Relaxed surfaces of ZrKO2Hf2C2 (R-3m)

Miller indices refer to the conventional cell with roughly a = 3.3 Å, c = 33.7 Å. A slab's termination, or an adsorbate's site, needn't be the most stable one. Unless it was free, the lattice is the bulk crystal's, which may come from another functional.

A (0001) slab (4 C, 4 Hf, 2 K, 4 O and 2 Zr atoms), relaxed in RPBE:
16
Lattice="3.3121 0 0 0 5.7367 0 0 0 27.3514" pbc="T T F"
K 0 5.686 7.861
O 1.656 0.912 9.804
O 0 3.851 9.866
Hf 0 1.931 10.969
Hf 1.656 4.773 11.007
C 0 0.008 12.269
C 1.656 2.857 12.252
Zr 1.656 0.956 13.676
Zr 0 3.824 13.676
C 0 1.904 15.082
C 1.656 4.792 15.099
Hf 1.656 2.876 16.345
Hf 0 5.718 16.383
O 1.656 1 17.547
O 0 3.798 17.486
K 0 1.963 19.49

A (0001) slab with CO added as an adsorbate (9 C, 8 Hf, 4 K, 9 O and 4 Zr atoms), relaxed in RPBE with the first 18 atoms held:
34
Lattice="3.3121 5.7367 0 -3.3121 5.7367 0 0 0 27.3514" pbc="T T F"
K 0 5.686 6.611
K 0 11.423 6.611
O 0 3.851 8.616
O -1.656 6.649 8.554
O 1.656 6.649 8.554
O 0 9.588 8.616
Hf 0 1.931 9.719
Hf 0 7.668 9.719
Hf -1.656 4.773 9.757
Hf 1.656 4.773 9.757
C 0 0.008 11.019
C 0 5.744 11.019
C -1.656 8.594 11.002
C 1.656 8.594 11.002
Zr 0 3.824 12.426
Zr -1.656 6.693 12.426
Zr 1.656 6.693 12.426
Zr 0 9.561 12.426
C 0 1.914 13.847
C -1.655 4.781 13.838
C 1.655 4.781 13.838
C 0 7.649 13.839
Hf 0.001 5.731 15.075
Hf -1.642 8.613 15.129
Hf 1.642 8.612 15.13
Hf 0 11.458 15.132
O 0 9.563 16.2
O 0 3.834 16.289
O -1.657 6.693 16.288
O 1.656 6.692 16.286
K 0.001 1.943 18.258
K -0.017 5.869 18.382
C 0.28 8.567 19.773
O 0.373 9.708 20.05

A (0001) slab with CO added as an adsorbate (9 C, 8 Hf, 4 K, 9 O and 4 Zr atoms), relaxed in RPBE with the first 18 atoms held:
34
Lattice="3.3121 5.7367 0 -3.3121 5.7367 0 0 0 27.3514" pbc="T T F"
K 0 5.686 6.611
K 0 11.423 6.611
O 0 3.851 8.616
O -1.656 6.649 8.554
O 1.656 6.649 8.554
O 0 9.588 8.616
Hf 0 1.931 9.719
Hf 0 7.668 9.719
Hf -1.656 4.773 9.757
Hf 1.656 4.773 9.757
C 0 0.008 11.019
C 0 5.744 11.019
C -1.656 8.594 11.002
C 1.656 8.594 11.002
Zr 0 3.824 12.426
Zr -1.656 6.693 12.426
Zr 1.656 6.693 12.426
Zr 0 9.561 12.426
C -0.001 1.903 13.833
C -1.656 4.79 13.85
C 1.656 4.79 13.849
C 0.001 7.64 13.833
Hf -1.656 2.877 15.094
Hf 1.656 2.877 15.093
Hf -0.001 5.719 15.135
Hf 0 11.456 15.134
O 0.003 3.794 16.237
O -0.003 9.531 16.237
O -1.656 6.732 16.289
O 1.656 6.731 16.302
K 0.002 1.94 18.242
K 0 7.691 18.239
C -1.629 5.357 19.725
O -1.623 4.18 19.835

A (0001) slab (8 C, 8 Hf, 4 K, 8 O and 4 Zr atoms), relaxed in RPBE with the first 18 atoms held:
32
Lattice="3.3121 5.7367 0 -3.3121 5.7367 0 0 0 27.3514" pbc="T T F"
K 0 5.686 6.611
K 0 11.423 6.611
O 0 3.851 8.616
O -1.656 6.649 8.554
O 1.656 6.649 8.554
O 0 9.588 8.616
Hf 0 1.931 9.719
Hf 0 7.668 9.719
Hf -1.656 4.773 9.757
Hf 1.656 4.773 9.757
C 0 0.008 11.019
C 0 5.744 11.019
C -1.656 8.594 11.002
C 1.656 8.594 11.002
Zr 0 3.824 12.426
Zr -1.656 6.693 12.426
Zr 1.656 6.693 12.426
Zr 0 9.561 12.426
C 0 1.914 13.844
C -1.655 4.781 13.836
C 1.654 4.781 13.836
C 0 7.649 13.835
Hf 0 5.734 15.08
Hf -1.643 8.612 15.132
Hf 1.643 8.612 15.132
Hf 0 11.458 15.135
O 0 9.562 16.197
O 0 3.829 16.277
O -1.655 6.693 16.278
O 1.655 6.693 16.278
K -0.001 1.923 18.295
K -0.002 5.761 18.429
